Relaxed structures from a DFT study of a Si dangling bond (backed by two Si and one O) near the interface of SiO2 on Si(001)

They can include metastable forms and reference structures, such as a clean host or a free molecule. Learned potentials proposed many of the starting structures, and made any amorphous part.

A reaction's end (H7O86Si166, net moment 1 μB), relaxed in HSE06:
259
Lattice="12.1738 0 0 0 12.1738 0 -0.3008 0.1299 29.8115" pbc="T T T"
O 0.972 8.329 0.033
O 5.985 6.081 0.13
Si 9.372 11.259 0.138
O 3.826 1.376 0.252
Si 2.466 8.953 0.422
O 10.436 10.112 0.516
Si 2.274 0.923 0.571
Si 4.495 5.56 0.647
Si 5.305 1.916 0.719
Si 7.471 6.625 0.694
Si 11.73 7.684 0.654
Si 7.132 10.569 0.657
Si 11.915 3.91 0.766
Si 9.569 3.295 0.927
O 9.873 0.326 1.026
Si 2.332 10.98 1.705
Si 3.526 7.343 1.837
Si 6.124 0.078 1.949
Si 10.918 9.436 1.948
Si 1.125 2.434 1.974
Si 12.108 5.874 2.003
Si 7.213 8.593 1.956
Si 4.83 3.74 2.076
Si 8.422 4.976 2.06
Si 9.666 1.402 2.241
Si 0.527 10.415 3.185
Si 4.183 11.558 3.163
Si 2.93 3.144 3.328
Si 1.774 6.643 3.272
Si 5.331 8.011 3.254
Si 6.648 4.287 3.422
Si 10.257 5.56 3.405
Si 9.049 9.093 3.35
Si 7.812 0.689 3.455
Si 11.59 1.78 3.465
Si 3.553 1.221 4.57
Si 1.135 8.548 4.556
Si 4.758 9.803 4.643
Si 10.883 3.679 4.702
Si 2.372 4.919 4.732
Si 5.997 6.181 4.651
Si 8.449 10.961 4.684
Si -0.043 12.108 4.737
Si 7.209 2.485 4.8
Si 9.66 7.345 4.777
Si 1.787 0.61 6.024
Si 5.335 1.834 6.026
Si 4.208 5.53 6.046
Si 11.531 7.972 6.029
Si 2.937 9.156 5.982
Si 6.601 10.367 6.021
Si 9.07 3.074 6.084
Si 0.527 4.306 6.051
Si 7.806 6.735 6.066
Si 10.266 11.556 6.058
Si 9.672 1.23 7.401
Si 1.146 2.455 7.369
Si 4.779 3.675 7.383
Si 8.433 4.903 7.415
Si -0.068 6.134 7.394
Si 3.572 7.353 7.383
Si 7.21 8.558 7.413
Si 10.884 9.755 7.425
Si 2.362 10.966 7.384
Si 5.989 12.195 7.381
Si 7.825 0.638 8.733
Si 11.497 1.858 8.741
Si 2.959 3.077 8.737
Si 10.274 5.522 8.747
Si 1.757 6.725 8.747
Si 4.176 11.573 8.746
Si 6.603 4.269 8.754
Si 5.394 7.936 8.766
Si 9.046 9.142 8.773
Si 0.534 10.395 8.758
Si -0.074 0.055 10.112
Si 3.562 1.245 10.086
Si 7.233 2.458 10.109
Si 10.898 3.693 10.101
Si 2.374 4.897 10.106
Si 5.988 6.088 10.125
Si 9.639 7.302 10.132
Si 1.125 8.547 10.087
Si 4.79 9.764 10.108
Si 8.437 10.996 10.095
Si 5.391 1.845 11.438
Si 2.954 9.133 11.427
Si 10.259 11.627 11.448
Si 1.746 0.662 11.473
Si 9.063 3.101 11.457
Si 0.568 4.276 11.463
Si 4.171 5.49 11.51
Si 7.815 6.669 11.497
Si 11.48 7.926 11.45
Si 6.612 10.395 11.452
Si 2.339 10.957 12.744
Si 9.679 1.297 12.811
Si 4.804 3.636 12.841
Si -0.035 6.099 12.798
Si 3.532 7.343 12.837
Si 7.186 8.541 12.767
Si 10.832 9.768 12.756
Si 5.997 12.223 12.816
Si 1.185 2.484 12.881
Si 8.443 4.858 12.91
Si 7.827 0.753 14.147
Si 5.373 7.974 14.144
Si 8.986 9.194 14.095
Si 0.512 10.316 14.064
Si 4.139 11.555 14.109
Si 11.494 1.903 14.197
Si 10.355 5.504 14.172
Si 1.738 6.692 14.232
Si 3.046 3.013 14.277
Si 6.574 4.219 14.271
Si 9.715 7.4 15.408
Si 8.355 11.061 15.406
Si -0.08 12.151 15.385
Si 5.973 6.163 15.473
Si 1.056 8.541 15.537
Si 4.768 9.781 15.517
Si 3.587 1.098 15.606
Si 10.923 3.707 15.626
Si 2.498 4.894 15.592
Si 7.142 2.387 15.741
Si 7.94 6.597 16.63
Si 6.426 10.924 16.743
Si 10.288 11.435 16.654
Si 1.781 0.097 16.788
Si 2.835 9.35 16.796
Si 8.884 3.56 16.87
Si 0.681 4.316 16.921
Si 11.252 8.451 16.853
Si 5.523 1.037 16.984
Si 4.305 5.571 16.999
O 8.293 5.071 17.099
O 10.736 9.955 17.194
O 2.329 10.816 17.297
O 0.381 5.761 17.606
H 4.792 4.345 17.696
O 7.847 7.628 17.89
O 3.083 8.418 18.133
O 6.867 10.15 18.136
O 1.275 0.758 18.185
O 1.062 3.337 18.17
O 9.213 3.123 18.416
O 11.335 7.841 18.364
H 8.233 0.835 18.62
Si 4.15 7.296 18.638
H 8.05 0.119 18.713
Si 11.691 6.348 18.834
Si 7.027 8.678 18.792
O 5.543 8.065 18.95
Si 1.589 2.082 19.034
O 10.35 5.479 18.997
Si 4.605 1.322 19.205
O 3.199 2.174 19.242
Si 9.656 4.154 19.593
O 4.31 12.008 19.819
O 3.719 6.72 20.117
O 5.642 2.092 20.184
O 0.393 6.345 20.168
O 7.833 8.845 20.178
O 0.775 1.97 20.429
O 10.753 3.403 20.47
O 8.393 4.63 20.451
H 2.119 11.005 20.621
O 6.077 5.75 20.797
H 2.401 7.962 21.064
O 8.689 11.164 21.14
Si 3.452 11.391 21.076
O 10.582 0.872 21.151
O 8.011 1.503 21.155
Si 11.53 2.195 21.17
Si 4.698 6.361 21.38
Si 6.539 2.033 21.527
Si 7.256 4.929 21.53
Si 8.111 9.704 21.52
Si 0.53 6.965 21.648
Si 9.108 0.444 21.682
O 1.704 8.066 21.716
O 4.202 10.108 21.709
O 6.678 3.533 22.107
O 11.319 7.67 22.056
O 3.342 0.356 22.223
O 5.027 7.699 22.208
O 4.002 5.231 22.294
O 6.714 9.795 22.31
O 9.193 9.038 22.494
O 0.79 5.707 22.628
Si 5.226 9.252 22.601
O 5.848 1.088 22.654
O 11.775 2.665 22.697
O 7.765 5.821 22.78
Si 4.324 1.143 23.226
O 3.883 2.689 23.183
O 9.968 4.579 23.202
Si 10.379 8.246 23.217
O 9.047 0.499 23.297
Si 3.875 4.241 23.567
Si 11.005 3.517 23.835
Si 8.952 5.649 23.865
O 9.722 7.045 24.087
Si 1.08 5.324 24.159
O 11.263 9.155 24.228
O 4.995 9.42 24.202
O 2.46 4.526 24.272
O 11.318 0.252 24.484
Si 9.865 0.936 24.609
O 4.241 0.464 24.7
O 10.107 2.526 24.734
O -0.082 4.333 24.709
O 5.043 4.529 24.656
O 1.146 6.676 25.023
O 1.704 11.995 24.989
O 4.804 7.057 25.161
O 8.408 5.114 25.279
Si 5.436 8.509 25.471
O 7.058 8.505 25.634
Si 0.23 12.156 25.632
Si 11.177 9.373 25.839
Si 3.091 12.281 25.782
O 9.09 0.462 25.921
Si 4.948 5.611 25.855
O 9.591 9.414 26.12
O -0.246 10.744 26.304
Si 1.128 7.375 26.474
O 2.264 8.526 26.513
O 0.326 1.305 26.601
O 11.873 8.132 26.629
Si 8.076 9.272 26.642
O 6.285 5.726 26.739
O 3.313 11.009 26.747
O 2.917 1.394 26.757
Si 7.759 5.075 26.751
O 3.688 5.218 26.765
O 7.476 10.765 26.827
O 4.814 8.984 26.891
O 7.474 3.558 27.209
Si 8.299 12.105 27.202
Si 3.32 9.484 27.269
Si 1.567 1.925 27.485
O 1.756 3.546 27.639
O 1.402 6.202 27.575
O 7.295 1.046 27.774
Si 2.49 5.002 27.813
O 8.725 5.891 27.767
O 8.168 8.481 28.046
Si 7.298 2.522 28.426
O 9.332 11.728 28.384
Si 8.739 7.16 28.806
O 1.287 1.216 28.913
O 3.012 9.387 28.857
H -0.164 4.272 29.167
H 6.044 10.484 29.227
O 5.904 2.596 29.262
O 3.175 5.175 29.273
O 10.264 7.429 29.346
O 8.563 2.818 29.378

A reaction's end (H7O86Si166, net moment 1 μB), relaxed in HSE06:
259
Lattice="12.1738 0 0 0 12.1738 0 -0.3008 0.1299 29.8115" pbc="T T T"
O 0.968 8.327 0.029
O 5.984 6.076 0.13
Si 9.371 11.26 0.129
O 3.824 1.377 0.246
Si 2.462 8.951 0.413
O 10.436 10.113 0.505
Si 2.272 0.922 0.562
Si 4.495 5.555 0.649
Si 11.725 7.68 0.647
Si 5.301 1.917 0.717
Si 7.471 6.62 0.69
Si 7.132 10.568 0.654
Si 11.915 3.909 0.762
Si 9.568 3.294 0.919
O 9.874 0.327 1.018
Si 2.333 10.979 1.697
Si 3.526 7.342 1.831
Si 6.125 0.078 1.944
Si 10.917 9.436 1.939
Si 1.126 2.433 1.969
Si 12.107 5.873 2
Si 7.215 8.591 1.951
Si 4.831 3.737 2.08
Si 8.424 4.974 2.057
Si 9.667 1.402 2.234
Si 5.332 8.009 3.248
Si 0.528 10.413 3.177
Si 4.184 11.557 3.157
Si 2.931 3.141 3.327
Si 1.776 6.641 3.267
Si 9.051 9.092 3.345
Si 7.815 0.688 3.45
Si 6.653 4.283 3.421
Si 10.259 5.557 3.403
Si 11.592 1.779 3.46
Si 3.557 1.218 4.567
Si 6 6.179 4.644
Si 1.138 8.547 4.551
Si 4.763 9.803 4.637
Si 10.888 3.677 4.7
Si 2.375 4.917 4.729
Si 8.454 10.96 4.679
Si -0.038 12.106 4.731
Si 7.215 2.481 4.799
Si 9.664 7.345 4.772
Si 1.792 0.606 6.02
Si 5.341 1.83 6.025
Si 4.214 5.526 6.041
Si 11.536 7.971 6.024
Si 2.941 9.155 5.977
Si 6.606 10.367 6.015
Si 9.078 3.07 6.084
Si 0.533 4.305 6.051
Si 7.807 6.736 6.06
Si 10.273 11.555 6.053
Si 9.683 1.226 7.402
Si 1.153 2.451 7.367
Si 4.784 3.672 7.381
Si 8.435 4.903 7.407
Si -0.06 6.136 7.392
Si 3.581 7.352 7.373
Si 7.216 8.559 7.409
Si 10.894 9.755 7.42
Si 2.369 10.964 7.383
Si 5.998 12.192 7.38
Si 7.835 0.635 8.734
Si 11.51 1.852 8.745
Si 2.964 3.072 8.737
Si 10.275 5.522 8.735
Si 1.771 6.727 8.742
Si 4.186 11.569 8.745
Si 6.61 4.266 8.751
Si 5.399 7.936 8.761
Si 9.056 9.145 8.765
Si 0.543 10.391 8.759
Si -0.058 0.046 10.121
Si 3.575 1.24 10.086
Si 7.242 2.455 10.11
Si 10.895 3.693 10.088
Si 2.377 4.896 10.1
Si 5.997 6.089 10.115
Si 9.655 7.306 10.12
Si 1.151 8.549 10.09
Si 4.797 9.76 10.112
Si 8.45 10.994 10.096
Si 5.4 1.843 11.44
Si 0.555 4.288 11.444
Si 11.504 7.916 11.437
Si 6.623 10.388 11.45
Si 1.769 0.647 11.48
Si 9.072 3.095 11.459
Si 4.179 5.489 11.498
Si 7.831 6.674 11.478
Si 2.969 9.144 11.453
Si 10.27 11.622 11.455
Si 10.879 9.754 12.741
Si 9.676 1.289 12.824
Si 1.171 2.491 12.833
Si 4.813 3.641 12.834
Si -0.03 6.101 12.808
Si 3.542 7.33 12.838
Si 7.206 8.535 12.762
Si 2.379 10.968 12.801
Si 6.006 12.213 12.812
Si 8.461 4.872 12.891
Si 5.392 7.95 14.134
Si 9.039 9.156 14.063
Si 0.53 10.315 14.091
Si 7.817 0.714 14.158
Si 11.517 1.883 14.181
Si 3.009 3.04 14.219
Si 6.603 4.234 14.245
Si 10.357 5.502 14.187
Si 1.747 6.693 14.243
Si 4.199 11.569 14.179
Si 9.724 7.398 15.444
Si 8.45 11.014 15.365
Si -0.072 12.148 15.409
Si 5.997 6.154 15.485
Si 4.82 9.734 15.538
Si 3.545 1.181 15.583
Si 10.953 3.681 15.604
Si 2.506 4.89 15.592
Si 1.083 8.539 15.564
Si 7.155 2.405 15.7
Si 7.971 6.514 16.667
Si 6.635 10.616 16.747
Si 10.315 11.413 16.697
Si 1.801 0.12 16.794
Si 8.931 3.469 16.842
Si 2.873 9.359 16.815
Si 0.685 4.312 16.917
Si 11.276 8.444 16.881
Si 5.243 1.846 16.997
O 8.338 4.973 17.011
Si 4.305 5.599 16.999
O 10.786 9.947 17.248
H 6.14 11.963 17.206
O 2.387 10.845 17.272
O 0.405 5.76 17.605
H 4.78 4.388 17.735
H 10.024 0.125 17.854
O 7.892 7.294 18.091
O 7.175 9.849 18.083
O 1.323 0.758 18.21
O 1.006 3.323 18.174
O 3.122 8.467 18.179
O 9.216 3.059 18.404
O 11.33 7.809 18.384
Si 4.165 7.309 18.653
Si 11.687 6.31 18.833
O 10.362 5.411 18.947
Si 7.132 8.459 18.887
O 5.579 8.032 18.996
Si 1.544 2.096 19.069
Si 4.566 1.492 19.248
O 3.125 2.262 19.379
Si 9.629 4.118 19.569
O 4.366 12.124 19.773
O 3.71 6.702 20.114
O 5.608 2.22 20.248
O 0.354 6.294 20.19
O 7.884 8.687 20.292
O 0.699 1.952 20.434
O 8.357 4.641 20.39
O 10.677 3.382 20.513
H 2.199 11.031 20.517
O 6.052 5.719 20.832
H 2.39 7.885 21.03
Si 3.513 11.439 21.006
O 10.54 0.834 21.141
O 7.958 1.428 21.097
O 8.68 11.103 21.118
Si 11.467 2.167 21.185
Si 4.677 6.354 21.392
Si 7.275 4.933 21.53
Si 6.546 2.05 21.553
Si 8.134 9.65 21.568
O 4.268 10.156 21.643
Si 9.067 0.394 21.658
Si 0.513 6.937 21.658
O 1.71 8.015 21.696
O 11.323 7.682 22.069
O 3.354 0.372 22.181
O 6.779 3.527 22.163
O 4.999 7.713 22.189
O 3.966 5.243 22.317
O 6.731 9.767 22.339
O 9.219 9.066 22.587
Si 5.223 9.264 22.579
O 5.843 1.109 22.674
O 11.73 2.621 22.713
O 0.753 5.69 22.656
O 7.804 5.86 22.748
Si 4.309 1.152 23.216
O 3.86 2.696 23.186
O 9.957 4.566 23.206
O 9.005 0.48 23.275
Si 10.409 8.241 23.26
Si 3.843 4.245 23.584
Si 10.972 3.489 23.846
Si 8.957 5.652 23.863
O 9.757 7.027 24.116
Si 1.04 5.303 24.186
O 4.961 9.428 24.178
O 2.431 4.522 24.299
O 11.307 9.135 24.27
O 11.271 0.235 24.495
Si 9.814 0.915 24.595
O 4.203 0.455 24.679
O 10.052 2.505 24.732
O -0.109 4.29 24.725
O 5.017 4.529 24.666
O 1.662 12.003 24.977
O 1.082 6.65 25.058
O 4.801 7.061 25.145
O 8.377 5.117 25.264
Si 5.417 8.522 25.447
O 7.041 8.52 25.612
Si 0.195 12.161 25.637
Si 3.055 12.278 25.764
O 9.031 0.443 25.902
Si 4.934 5.622 25.857
Si 11.172 9.377 25.873
O 9.576 9.422 26.112
O -0.263 10.755 26.334
Si 1.1 7.367 26.5
O 2.246 8.508 26.507
O 0.301 1.316 26.599
Si 8.06 9.268 26.632
O 2.894 1.392 26.74
Si 7.744 5.071 26.742
O 6.272 5.728 26.741
O 11.857 8.141 26.682
O 3.272 11.003 26.726
O 3.671 5.247 26.77
O 7.45 10.753 26.847
O 4.794 8.994 26.867
O 7.461 3.553 27.198
Si 8.271 12.097 27.204
Si 3.298 9.48 27.253
Si 1.551 1.928 27.477
O 1.752 3.548 27.634
O 1.386 6.202 27.607
O 7.277 1.042 27.785
Si 2.481 5.004 27.822
O 8.72 5.877 27.759
O 8.159 8.461 28.026
Si 7.289 2.524 28.423
O 9.323 11.731 28.375
Si 8.734 7.148 28.795
O 3.001 9.385 28.843
O 1.281 1.217 28.907
H -0.163 4.272 29.163
H 6.041 10.481 29.226
O 5.898 2.607 29.263
O 3.174 5.16 29.279
O 10.257 7.422 29.34
O 8.558 2.823 29.369
